Relaxed structures: V(110) on ZnAl2O4(001) (spinel structure)

The metal film is strained to fit the substrate, and the learned potential PET-MAD placed it. DFT then relaxed the substrate's upper half and the film's two nearest planes, with the rest of the film rigid.

The interface (32 Al, 64 O, 76 V and 16 Zn atoms), relaxed in r2SCAN+rVV10:
188
Lattice="5.7007 5.7007 0 -11.4013 11.4013 0 0 0 25.6248" pbc="T T F"
O 0.001 2.979 5.5
O -5.7 8.68 5.5
O -0.003 11.272 5.501
O -5.703 16.973 5.501
O 0.003 5.433 5.569
O -0.006 8.817 5.57
O -5.698 11.134 5.569
O -5.707 14.518 5.57
Zn -1.383 1.423 5.756
Zn 1.392 1.43 5.75
O -2.764 3.028 5.759
O 2.761 3.028 5.777
Al -1.383 4.301 5.815
Al 1.389 4.306 5.831
O -2.939 5.522 5.758
O 2.937 5.52 5.778
Zn -7.084 7.123 5.756
Zn -4.309 7.131 5.75
O -8.465 8.729 5.759
O -2.939 8.729 5.777
Al -1.391 9.946 5.832
Al 1.381 9.949 5.815
Al -7.084 10.002 5.815
Al -4.312 10.007 5.831
O -8.64 11.222 5.758
O -2.764 11.221 5.778
Al -7.091 15.646 5.832
Al -4.32 15.65 5.815
Zn 0 7.126 6.504
Zn -5.701 12.826 6.504
O -4.108 4.261 7.643
O -1.594 4.288 7.643
O -9.809 9.962 7.643
O -7.295 9.989 7.643
O 1.598 4.288 7.665
O 4.101 4.26 7.666
O -4.103 9.989 7.665
O -1.6 9.961 7.666
Al -2.83 5.699 7.75
Al 2.831 5.701 7.784
O -4.069 7.121 7.783
O -1.552 7.122 7.805
O 1.55 7.128 7.806
O 4.068 7.128 7.785
Al -2.833 8.549 7.783
Al 2.829 8.551 7.751
Al -8.531 11.4 7.75
Al -2.869 11.402 7.784
O -9.77 12.822 7.783
O -7.253 12.823 7.805
O -4.15 12.828 7.806
O -1.633 12.829 7.785
Al -8.533 14.25 7.783
Al -2.872 14.252 7.751
Zn 0 4.276 8.729
Zn -5.701 9.976 8.729
Zn 0 9.976 8.729
Zn -5.701 15.677 8.729
O -2.868 5.851 9.621
Al -4.311 7.137 9.638
O -2.83 8.403 9.634
O 2.843 8.403 9.626
O -8.544 11.525 9.623
O -2.863 14.108 9.637
O 2.856 5.885 9.69
Al -7.144 7.145 9.726
Al -1.407 7.114 9.681
Al 1.43 7.112 9.719
Al 4.279 7.103 9.656
O -2.852 11.575 9.651
Al -9.974 12.817 9.655
Al -7.128 12.835 9.699
Al -4.271 12.842 9.745
O -8.559 14.043 9.693
O 0.03 0.153 9.821
O -0.038 2.656 9.807
O -0.007 5.841 9.832
O -5.722 5.863 9.845
O -5.732 8.407 9.807
O -5.699 11.593 9.839
O 0.042 8.399 9.88
O -5.679 14.103 9.854
Zn -2.929 4.264 10.767
Zn -8.506 9.978 10.802
Zn -2.721 10.002 10.809
O -1.271 7.09 11.53
O -4.452 7.178 11.485
O -1.278 1.338 11.632
O 1.263 1.415 11.616
O -7.006 12.864 11.636
Al -0.101 2.779 11.664
Al -0.064 5.611 11.706
O 1.29 7.023 11.655
O -7.01 7.212 11.655
Al -5.683 8.639 11.689
Al -11.309 11.381 11.689
Al -5.702 11.465 11.697
O -4.456 12.864 11.728
Al -5.668 14.264 11.707
Zn 2.895 5.585 11.795
Al -5.66 5.759 11.753
Al -0.01 8.508 11.763
O -4.407 10.073 11.789
O -1.335 4.167 11.919
O 1.127 4.164 11.918
O -1.13 10.035 11.943
O -6.892 10.057 11.899
Zn -8.623 14.133 11.943
O -6.842 15.691 11.946
O -4.393 15.677 11.975
O 1.333 9.951 12.123
Zn -2.888 7.135 12.564
V -7.503 7.514 13.617
V -2.377 3.643 13.749
V -3.916 10.408 13.692
V 1.495 6.731 13.805
V 1.323 1.375 13.913
V 4.334 6.973 13.871
V -9.131 10.175 13.927
V -7.251 12.916 13.903
V -4.685 12.935 13.945
V 0.25 3.96 13.989
V -6.42 10.22 14.016
V -5.882 15.677 13.982
V 2.925 4.198 14.068
V -3.901 5.512 14.145
V -1.111 11.067 14.116
V -0.993 6.365 14.219
V -5.063 7.813 14.25
V 0.513 8.939 14.269
V -2.488 8.612 14.457
V -8.201 11.583 15.832
V -2.911 12.153 15.826
V -4 14.548 15.836
V -0.608 2.397 15.871
V 2.055 2.66 15.865
V -1.797 4.73 15.889
V 0.909 5.093 15.907
V 3.6 5.404 15.895
V 2.431 7.78 15.869
V -7.083 9.103 15.919
V -10.839 11.359 15.866
V -5.558 11.821 15.89
V -6.657 14.296 15.862
V -5.892 6.745 16.029
V -0.312 7.452 16.038
V -4.416 9.484 16.007
V 1.153 10.115 16.037
V -3.114 7.052 16.069
V -1.602 9.868 16.09
V -2.638 3.349 17.911
V 0.062 3.649 17.911
V 2.762 3.949 17.911
V -3.839 5.749 17.911
V -1.138 6.049 17.911
V 1.562 6.349 17.911
V 4.262 6.649 17.911
V -7.739 7.849 17.911
V -5.039 8.149 17.911
V -2.338 8.449 17.911
V 0.362 8.749 17.911
V -8.939 10.249 17.911
V -6.239 10.549 17.911
V -3.539 10.849 17.911
V -0.838 11.15 17.911
V -10.139 12.65 17.911
V -7.439 12.95 17.911
V -4.739 13.25 17.911
V -5.939 15.65 17.911
V -0.688 2.298 20.015
V 2.012 2.598 20.015
V -1.888 4.699 20.015
V 0.812 4.999 20.015
V 3.512 5.299 20.015
V -5.789 6.799 20.015
V -3.089 7.099 20.015
V -0.388 7.399 20.015
V 2.312 7.699 20.015
V -6.989 9.199 20.015
V -4.289 9.499 20.015
V -1.588 9.799 20.015
V 1.112 10.099 20.015
V -10.889 11.3 20.015
V -8.189 11.6 20.015
V -5.489 11.9 20.015
V -2.788 12.2 20.015
V -6.689 14.3 20.015
V -3.989 14.6 20.015

The substrate's slab alone (32 Al, 64 O and 16 Zn atoms), relaxed in r2SCAN+rVV10:
112
Lattice="5.7007 5.7007 0 -11.4013 11.4013 0 0 0 25.6248" pbc="T T F"
O 0.001 2.979 5.5
O -5.7 8.68 5.5
O -0.003 11.272 5.501
O -5.703 16.973 5.501
O 0.003 5.433 5.569
O -0.006 8.817 5.57
O -5.698 11.134 5.569
O -5.707 14.518 5.57
Zn -1.383 1.423 5.756
Zn 1.392 1.43 5.75
O -2.764 3.028 5.759
O 2.761 3.028 5.777
Al -1.383 4.301 5.815
Al 1.389 4.306 5.831
O -2.939 5.522 5.758
O 2.937 5.52 5.778
Zn -7.084 7.123 5.756
Zn -4.309 7.131 5.75
O -8.465 8.729 5.759
O -2.939 8.729 5.777
Al -1.391 9.946 5.832
Al 1.381 9.949 5.815
Al -7.084 10.002 5.815
Al -4.312 10.007 5.831
O -8.64 11.222 5.758
O -2.764 11.221 5.778
Al -7.091 15.646 5.832
Al -4.32 15.65 5.815
Zn 0 7.126 6.504
Zn -5.701 12.826 6.504
O -4.108 4.261 7.643
O -1.594 4.288 7.643
O -9.809 9.962 7.643
O -7.295 9.989 7.643
O 1.598 4.288 7.665
O 4.101 4.26 7.666
O -4.103 9.989 7.665
O -1.6 9.961 7.666
Al -2.83 5.699 7.75
Al 2.831 5.701 7.784
O -4.069 7.121 7.783
O -1.552 7.122 7.805
O 1.55 7.128 7.806
O 4.068 7.128 7.785
Al -2.833 8.549 7.783
Al 2.829 8.551 7.751
Al -8.531 11.4 7.75
Al -2.869 11.402 7.784
O -9.77 12.822 7.783
O -7.253 12.823 7.805
O -4.15 12.828 7.806
O -1.633 12.829 7.785
Al -8.533 14.25 7.783
Al -2.872 14.252 7.751
Zn 0 4.276 8.729
Zn -5.701 9.976 8.729
Zn 0 9.976 8.729
Zn -5.701 15.677 8.729
O -2.839 5.852 9.649
O 2.842 8.425 9.644
O -8.549 11.525 9.643
O -2.859 11.596 9.635
Al -1.426 1.441 9.668
O 2.845 5.904 9.665
Al -4.288 7.093 9.673
Al -1.415 7.111 9.694
Al 1.431 7.136 9.7
Al -7.134 7.156 9.737
O -2.835 8.386 9.694
Al -9.974 12.805 9.666
Al -7.13 12.811 9.7
O -8.563 14.049 9.661
O -2.849 14.117 9.657
O 0.008 0.181 9.78
O -0.02 2.676 9.785
O -5.702 5.856 9.786
O -0.021 5.868 9.818
O -5.675 8.369 9.779
O 0.009 8.361 9.812
O -5.702 11.562 9.822
Al -4.277 12.863 9.768
O -5.71 14.088 9.796
Zn -2.852 4.274 10.936
Zn -2.851 10.206 10.879
Zn -8.53 9.979 10.96
Al -0.039 2.868 11.614
Al 0.004 5.614 11.634
O -6.883 7.094 11.638
Al -5.743 8.554 11.621
Al 0.07 8.579 11.635
Al -0.034 11.337 11.631
Al -5.678 14.294 11.63
Al -5.667 17.064 11.611
O -1.255 1.339 11.661
O 1.236 1.507 11.667
Zn 2.841 2.875 11.696
Zn 2.873 5.638 11.693
O 1.256 7.024 11.679
O -4.437 7.081 11.671
O -1.221 7.168 11.748
Al -5.739 11.424 11.655
O -4.54 12.799 11.681
O -7.013 12.929 11.666
O -1.158 4.264 11.874
O 1.297 4.26 11.944
O -1.234 9.883 11.902
O -6.814 10.005 11.875
O 1.176 9.974 11.881
O -6.993 15.691 11.949
O -4.54 15.69 11.853
O -4.356 9.727 11.99
Zn -2.884 8.069 12.135

The substrate's slab alone (32 Al, 64 O and 16 Zn atoms), relaxed in r2SCAN+rVV10:
112
Lattice="5.7007 5.7007 0 -11.4013 11.4013 0 0 0 25.6248" pbc="T T F"
O 0.001 2.979 5.5
O -5.7 8.68 5.5
O -0.003 11.272 5.501
O -5.703 16.973 5.501
O 0.003 5.433 5.569
O -0.006 8.817 5.57
O -5.698 11.134 5.569
O -5.707 14.518 5.57
Zn -1.383 1.423 5.756
Zn 1.392 1.43 5.75
O -2.764 3.028 5.759
O 2.761 3.028 5.777
Al -1.383 4.301 5.815
Al 1.389 4.306 5.831
O -2.939 5.522 5.758
O 2.937 5.52 5.778
Zn -7.084 7.123 5.756
Zn -4.309 7.131 5.75
O -8.465 8.729 5.759
O -2.939 8.729 5.777
Al -1.391 9.946 5.832
Al 1.381 9.949 5.815
Al -7.084 10.002 5.815
Al -4.312 10.007 5.831
O -8.64 11.222 5.758
O -2.764 11.221 5.778
Al -7.091 15.646 5.832
Al -4.32 15.65 5.815
Zn 0 7.126 6.504
Zn -5.701 12.826 6.504
O -4.108 4.261 7.643
O -1.594 4.288 7.643
O -9.809 9.962 7.643
O -7.295 9.989 7.643
O 1.598 4.288 7.665
O 4.101 4.26 7.666
O -4.103 9.989 7.665
O -1.6 9.961 7.666
Al -2.83 5.699 7.75
Al 2.831 5.701 7.784
O -4.069 7.121 7.783
O -1.552 7.122 7.805
O 1.55 7.128 7.806
O 4.068 7.128 7.785
Al -2.833 8.549 7.783
Al 2.829 8.551 7.751
Al -8.531 11.4 7.75
Al -2.869 11.402 7.784
O -9.77 12.822 7.783
O -7.253 12.823 7.805
O -4.15 12.828 7.806
O -1.633 12.829 7.785
Al -8.533 14.25 7.783
Al -2.872 14.252 7.751
Zn 0 4.276 8.729
Zn -5.701 9.976 8.729
Zn 0 9.976 8.729
Zn -5.701 15.677 8.729
Al -1.426 1.445 9.673
O -2.847 5.826 9.652
O 2.849 5.907 9.673
Al -7.126 7.145 9.673
Al -4.274 7.106 9.673
Al -1.424 7.105 9.706
Al 1.424 7.147 9.706
O -2.848 8.344 9.673
O 2.847 8.425 9.652
O -8.548 11.527 9.652
O -2.852 11.608 9.673
Al -9.975 12.807 9.673
Al -7.125 12.806 9.706
Al -4.277 12.847 9.706
O -8.548 14.045 9.673
O -2.853 14.126 9.652
O 0.013 0.173 9.793
O -0.013 2.676 9.792
O -5.687 5.874 9.793
O -0.013 5.868 9.816
O -5.714 8.377 9.792
O 0.013 8.382 9.815
O -5.714 11.569 9.816
O -5.688 14.083 9.815
Zn -2.85 4.275 10.951
Zn -8.55 9.976 10.951
Al -0.029 2.886 11.626
Al -0.023 5.657 11.644
Al -5.73 8.587 11.626
Al 0.026 8.595 11.643
Al -5.724 11.358 11.644
Al 0.031 11.367 11.627
Al -5.675 14.296 11.643
Al -5.67 17.068 11.627
O -1.246 1.341 11.679
O 1.247 1.512 11.68
Zn 2.848 2.89 11.702
Zn 2.857 5.665 11.703
O -6.946 7.041 11.679
O 1.248 7.037 11.697
O -4.454 7.212 11.68
O -1.247 7.217 11.698
Zn -2.853 8.59 11.702
Zn -2.843 11.365 11.703
O -4.453 12.738 11.697
O -6.948 12.917 11.698
O -1.157 4.273 11.886
O -6.858 9.974 11.886
O 1.159 9.98 11.886
O -4.542 15.681 11.886
O 1.298 4.273 11.957
O -4.403 9.974 11.957
O -1.297 9.983 11.956
O -6.997 15.683 11.956

The strained film alone (76 V atoms), relaxed in r2SCAN+rVV10:
76
Lattice="5.7007 5.7007 0 -11.4013 11.4013 0 0 0 25.6248" pbc="T T F"
V 0.953 1.116 14.503
V -2.947 3.216 14.503
V -0.247 3.516 14.503
V 2.453 3.816 14.503
V -4.148 5.617 14.503
V -1.447 5.917 14.503
V 1.253 6.217 14.503
V 3.953 6.517 14.503
V -5.348 8.017 14.503
V -2.647 8.317 14.503
V 0.053 8.617 14.503
V -9.248 10.117 14.503
V -6.548 10.417 14.503
V -3.847 10.717 14.503
V -1.147 11.017 14.503
V -7.748 12.817 14.503
V -5.048 13.117 14.503
V -2.347 13.417 14.503
V -6.248 15.518 14.503
V -0.997 2.166 16.337
V 1.703 2.466 16.337
V -2.197 4.566 16.337
V 0.503 4.866 16.337
V 3.203 5.166 16.337
V -6.098 6.666 16.337
V -3.398 6.967 16.337
V -0.697 7.267 16.337
V 2.003 7.567 16.337
V -7.298 9.067 16.337
V -4.598 9.367 16.337
V -1.897 9.667 16.337
V 0.803 9.967 16.337
V -8.498 11.467 16.337
V -5.798 11.767 16.337
V -3.098 12.067 16.337
V -6.998 14.167 16.337
V -4.298 14.467 16.337
V -5.498 16.868 16.337
V 0.953 1.116 18.332
V -2.948 3.216 18.332
V -0.248 3.516 18.332
V 2.453 3.816 18.332
V -4.148 5.616 18.332
V -1.448 5.916 18.332
V 1.253 6.216 18.332
V 3.953 6.516 18.332
V -5.348 8.017 18.332
V -2.648 8.317 18.332
V 0.053 8.617 18.332
V -9.249 10.117 18.332
V -6.548 10.417 18.332
V -3.848 10.717 18.332
V -1.148 11.017 18.332
V -7.748 12.817 18.332
V -5.048 13.117 18.332
V -2.348 13.417 18.332
V -6.248 15.517 18.332
V -0.998 2.166 20.437
V 1.703 2.466 20.437
V -2.198 4.566 20.437
V 0.503 4.866 20.437
V 3.203 5.166 20.437
V -6.098 6.666 20.437
V -3.398 6.966 20.437
V -0.698 7.266 20.437
V 2.003 7.566 20.437
V -7.298 9.067 20.437
V -4.598 9.367 20.437
V -1.898 9.667 20.437
V 0.803 9.967 20.437
V -8.498 11.467 20.437
V -5.798 11.767 20.437
V -3.098 12.067 20.437
V -6.998 14.167 20.437
V -4.298 14.467 20.437
V -5.498 16.868 20.437
